Relaxed structures: Im-3m Ta(110) on Fm-3m MgS(100)

9 cells of Ta(110) on 5 of MgS(100), with [1-1-1] along [01-3]; the film is strained by +1.5% and −4.3% in the plane and +1.5% along its normal. The learned potential PET-MAD placed the film on the substrate, for up to three pairs of terminations. DFT then relaxed up to 6 Å on each side of the interface, with the rest of the substrate held and the rest of the film rigid, and the same atoms of each slab alone.

The interface (Mg35S35Ta45), relaxed in r2SCAN+rVV10:
115
Lattice="3.6629 7.3259 0 -7.3259 3.6629 0 0 0 40.96" pbc="T T F"
S -1.833 1.828 6.725
S -5.496 5.491 6.725
S -1.833 5.491 6.725
S 1.83 5.491 6.725
S -1.833 9.153 6.725
Mg -3.666 3.662 6.909
Mg -0.003 3.662 6.909
Mg -3.666 7.325 6.909
Mg -0.003 7.325 6.909
Mg 3.66 7.325 6.909
Mg -1.832 1.831 9.336
Mg -5.495 5.494 9.336
Mg -1.832 5.494 9.336
Mg 1.831 5.494 9.336
Mg -1.832 9.156 9.336
S -3.664 3.66 9.416
S -0.001 3.66 9.416
S -3.664 7.323 9.416
S -0.001 7.323 9.416
S -3.664 10.986 9.416
Mg 0 0 11.98
S -1.832 1.831 11.98
Mg -3.663 3.663 11.98
Mg 0 3.663 11.98
S -5.494 5.494 11.98
S -1.832 5.494 11.98
S 1.831 5.494 11.98
Mg -3.663 7.326 11.98
Mg 0 7.326 11.98
S -1.832 9.157 11.98
S 0 0 14.57
Mg -1.832 1.831 14.57
S -3.663 3.663 14.57
S 0 3.663 14.57
Mg -5.494 5.494 14.57
Mg -1.832 5.494 14.57
Mg 1.831 5.494 14.57
S -3.663 7.326 14.57
S 0 7.326 14.57
Mg -1.832 9.157 14.57
Mg 0 0 17.16
S -1.832 1.831 17.16
Mg -3.663 3.663 17.16
Mg 0 3.663 17.16
S -5.494 5.494 17.16
S -1.832 5.494 17.16
S 1.831 5.494 17.16
Mg -3.663 7.326 17.16
Mg 0 7.326 17.16
S -1.832 9.157 17.16
S 0.027 0.062 19.741
Mg -5.492 5.494 19.725
Mg 1.833 5.506 19.692
S -3.685 7.264 19.743
S 0.003 7.326 19.72
Mg -1.828 9.146 19.69
Mg -1.835 1.826 19.814
S -0.027 3.63 19.846
S -3.63 3.696 19.847
Mg -1.822 5.502 19.815
S 1.801 5.566 22.118
S -1.794 9.087 22.115
Mg -3.768 7.519 22.303
Mg -3.553 10.797 22.299
Mg 0.005 7.33 22.358
Mg -3.706 3.533 22.46
Mg 0.055 3.791 22.456
S -1.741 1.802 22.737
S -1.907 5.53 22.741
S -5.489 5.491 22.983
Ta -2.251 8.919 24.747
Ta -1.817 3.665 24.787
Ta 2.29 5.741 24.759
Ta -0.265 0.895 24.873
Ta -3.363 6.44 24.877
Ta -0.546 6.077 24.972
Ta 0.579 8.575 24.975
Ta 1.109 3.304 25.122
Ta -4.743 4.03 25.128
Ta -1.017 2.244 27.246
Ta -2.613 5.088 27.247
Ta 1.447 7.128 27.244
Ta -1.412 7.528 27.242
Ta -4.229 7.939 27.197
Ta -3.061 10.383 27.196
Ta -3.859 2.626 27.303
Ta 0.231 4.705 27.303
Ta -5.478 5.5 27.327
Ta -0.185 0.818 29.622
Ta 1.036 3.26 29.622
Ta -1.813 3.667 29.622
Ta -4.662 4.074 29.622
Ta 2.256 5.702 29.622
Ta -0.593 6.109 29.622
Ta -3.442 6.516 29.622
Ta 0.628 8.55 29.622
Ta -2.22 8.957 29.622
Ta -0.997 2.244 32.01
Ta -3.846 2.651 32.01
Ta 0.224 4.686 32.01
Ta -2.625 5.093 32.01
Ta -5.474 5.5 32.01
Ta 1.445 7.128 32.01
Ta -1.404 7.535 32.01
Ta -4.253 7.942 32.01
Ta -3.032 10.384 32.01
Ta -0.179 0.822 34.254
Ta 1.042 3.264 34.254
Ta -1.807 3.671 34.254
Ta -4.656 4.078 34.254
Ta 2.263 5.706 34.254
Ta -0.586 6.113 34.254
Ta -3.435 6.52 34.254
Ta 0.635 8.555 34.254
Ta -2.214 8.962 34.254

The strained slab of Im-3m Ta(110) alone (Ta45), relaxed in r2SCAN+rVV10:
45
Lattice="3.6629 7.3259 0 -7.3259 3.6629 0 0 0 22.4" pbc="T T F"
Ta -0.178 0.812 6.571
Ta 1.044 3.254 6.571
Ta -1.806 3.661 6.571
Ta -4.655 4.068 6.571
Ta 2.264 5.696 6.571
Ta -0.584 6.103 6.571
Ta -3.433 6.51 6.571
Ta 0.636 8.545 6.571
Ta -2.213 8.952 6.571
Ta -0.992 2.237 8.852
Ta -3.841 2.644 8.852
Ta 0.229 4.678 8.852
Ta -2.62 5.085 8.852
Ta -5.469 5.492 8.852
Ta 1.45 7.121 8.852
Ta -1.399 7.527 8.852
Ta -4.248 7.934 8.852
Ta -3.027 10.377 8.852
Ta -0.178 0.812 11.202
Ta 1.043 3.254 11.202
Ta -1.806 3.661 11.202
Ta -4.655 4.068 11.202
Ta 2.264 5.696 11.202
Ta -0.585 6.103 11.202
Ta -3.434 6.51 11.202
Ta 0.636 8.545 11.202
Ta -2.213 8.952 11.202
Ta -0.989 2.239 13.59
Ta -3.838 2.646 13.59
Ta 0.232 4.681 13.59
Ta -2.617 5.088 13.59
Ta -5.466 5.495 13.59
Ta 1.453 7.123 13.59
Ta -1.396 7.53 13.59
Ta -4.245 7.937 13.59
Ta -3.024 10.379 13.59
Ta -0.171 0.816 15.834
Ta 1.05 3.258 15.834
Ta -1.799 3.665 15.834
Ta -4.648 4.072 15.834
Ta 2.271 5.7 15.834
Ta -0.578 6.107 15.834
Ta -3.427 6.514 15.834
Ta 0.643 8.549 15.834
Ta -2.206 8.956 15.834
